Relaxed crystal structures

NiSc3O6 (P-1), relaxed in r2SCAN:
{"group": "P-1", "cell": {"a": 6.226, "b": 6.006, "c": 5.992, "alpha": 92.28, "beta": 92.68, "gamma": 91.3}, "sites": [["Ni", "1a", 0, 0, 0], ["Ni", "1h", 0.5, 0.5, 0.5], ["Sc", "2i", 0.2469, 0.4242, 0.937], ["Sc", "2i", 0.9339, 0.249, 0.4295], ["Sc", "2i", 0.4268, 0.9374, 0.2444], ["O", "2i", 0.3143, 0.0949, 0.9579], ["O", "2i", 0.9615, 0.2996, 0.0836], ["O", "2i", 0.0967, 0.9653, 0.3036], ["O", "2i", 0.1816, 0.4221, 0.5913], ["O", "2i", 0.4317, 0.5766, 0.2001], ["O", "2i", 0.583, 0.1994, 0.4263]]}

Sc6CrO12 (R-3), relaxed in r2SCAN:
{"group": "R-3", "cell": {"a": 9.105, "c": 8.683}, "sites": [["Cr", "3a", 0, 0, 0], ["Sc", "18f", 0.1176, 0.4118, 0.025], ["O", "18f", 0.1821, 0.0321, 0.1163], ["O", "18f", 0.1408, 0.4469, 0.27]]}

TlSc3O6 (Ia-3), relaxed in r2SCAN:
{"group": "Ia-3", "cell": {"a": 10.033}, "sites": [["Tl", "8b", 0.25, 0.25, 0.25], ["Sc", "24d", 0.4692, 0, 0.25], ["O", "48e", 0.3995, 0.1466, 0.3825]]}

CuSc3O6 (R-3), relaxed in r2SCAN:
{"group": "R-3", "cell": {"a": 8.769, "c": 10.188}, "sites": [["Cu", "3a", 0, 0, 0], ["Cu", "3b", 0, 0, 0.5], ["Sc", "18f", 0.0434, 0.267, 0.2038], ["O", "18f", 0.187, 0.1589, 0.1216], ["O", "18f", 0.0249, 0.2096, 0.401]]}

CuSc3O6 (Ia-3), relaxed in r2SCAN:
{"group": "Ia-3", "cell": {"a": 9.702}, "sites": [["Cu", "8b", 0.25, 0.25, 0.25], ["Sc", "24d", 0.4614, 0, 0.25], ["O", "48e", 0.3882, 0.1577, 0.3798]]}

CuSc7O12 (R-3), relaxed in r2SCAN:
{"group": "R-3", "cell": {"a": 8.778, "c": 10.487}, "sites": [["Sc", "3a", 0, 0, 0], ["Cu", "3b", 0, 0, 0.5], ["Sc", "18f", 0.0436, 0.269, 0.2094], ["O", "18f", 0.1897, 0.1633, 0.1276], ["O", "18f", 0.0233, 0.2079, 0.4012]]}

CuSc3O6 (R3), relaxed in r2SCAN:
{"group": "R3", "cell": {"a": 5.243, "c": 14.034}, "sites": [["Cu", "3a", 0, 0, 0.35], ["Sc", "3a", 0, 0, 0.1429], ["Sc", "3a", 0, 0, 0.6484], ["Sc", "3a", 0, 0, 0.8588], ["O", "9b", 0.2967, 0.0059, 0.2545], ["O", "9b", 0.7048, 0.0184, 0.7524]]}

CuSc7O12 (R3), relaxed in r2SCAN:
{"group": "R3", "cell": {"a": 5.291, "c": 28.267}, "sites": [["Cu", "3a", 0, 0, 0.175], ["Sc", "3a", 0, 0, 0.678], ["Sc", "3a", 0, 0, 0.0738], ["Sc", "3a", 0, 0, 0.5702], ["Sc", "3a", 0, 0, 0.3217], ["Sc", "3a", 0, 0, 0.8245], ["Sc", "3a", 0, 0, 0.4287], ["Sc", "3a", 0, 0, 0.9288], ["O", "9b", 0.7022, 0.9956, 0.127], ["O", "9b", 0.7011, -0.0017, 0.6254], ["O", "9b", 0.2987, -0.0011, 0.3762], ["O", "9b", 0.2963, 0.9841, 0.8752]]}

CuSc3O6 (P-1), relaxed in r2SCAN:
{"group": "P-1", "cell": {"a": 6.407, "b": 5.995, "c": 5.969, "alpha": 92.4, "beta": 93.34, "gamma": 90.62}, "sites": [["Cu", "1a", 0, 0, 0], ["Cu", "1h", 0.5, 0.5, 0.5], ["Sc", "2i", 0.2455, 0.4216, 0.9405], ["Sc", "2i", 0.9328, 0.2514, 0.4309], ["Sc", "2i", 0.4269, 0.9387, 0.2424], ["O", "2i", 0.3236, 0.0981, 0.9571], ["O", "2i", 0.964, 0.2997, 0.0808], ["O", "2i", 0.1045, 0.9711, 0.3063], ["O", "2i", 0.164, 0.4173, 0.6054], ["O", "2i", 0.4375, 0.5762, 0.2013], ["O", "2i", 0.5852, 0.2024, 0.4259]]}

CuSc3O6 (Ibca), relaxed in r2SCAN:
{"group": "Ibca", "cell": {"a": 9.641, "b": 9.722, "c": 9.784}, "sites": [["Sc", "8b", 0.25, 0.25, 0.25], ["Cu", "8c", 0.4625, 0, 0.25], ["Sc", "8d", 0.25, 0.4652, 0], ["Sc", "8e", 0, 0.25, 0.4625], ["O", "16f", 0.3931, 0.1527, 0.3811], ["O", "16f", 0.3861, 0.3945, 0.1566], ["O", "16f", 0.1562, 0.3815, 0.3892]]}

CuSc3O6 (Ibca), relaxed in r2SCAN:
{"group": "Ibca", "cell": {"a": 10.09, "b": 9.028, "c": 10.154}, "sites": [["Sc", "8b", 0.25, 0.25, 0.25], ["Cu", "8c", 0.4882, 0, 0.25], ["Sc", "8d", 0.25, 0.4625, 0], ["Sc", "8e", 0, 0.25, 0.4541], ["O", "16f", 0.3589, 0.2091, 0.412], ["O", "16f", 0.3834, 0.4065, 0.1541], ["O", "16f", 0.1336, 0.4059, 0.3608]]}
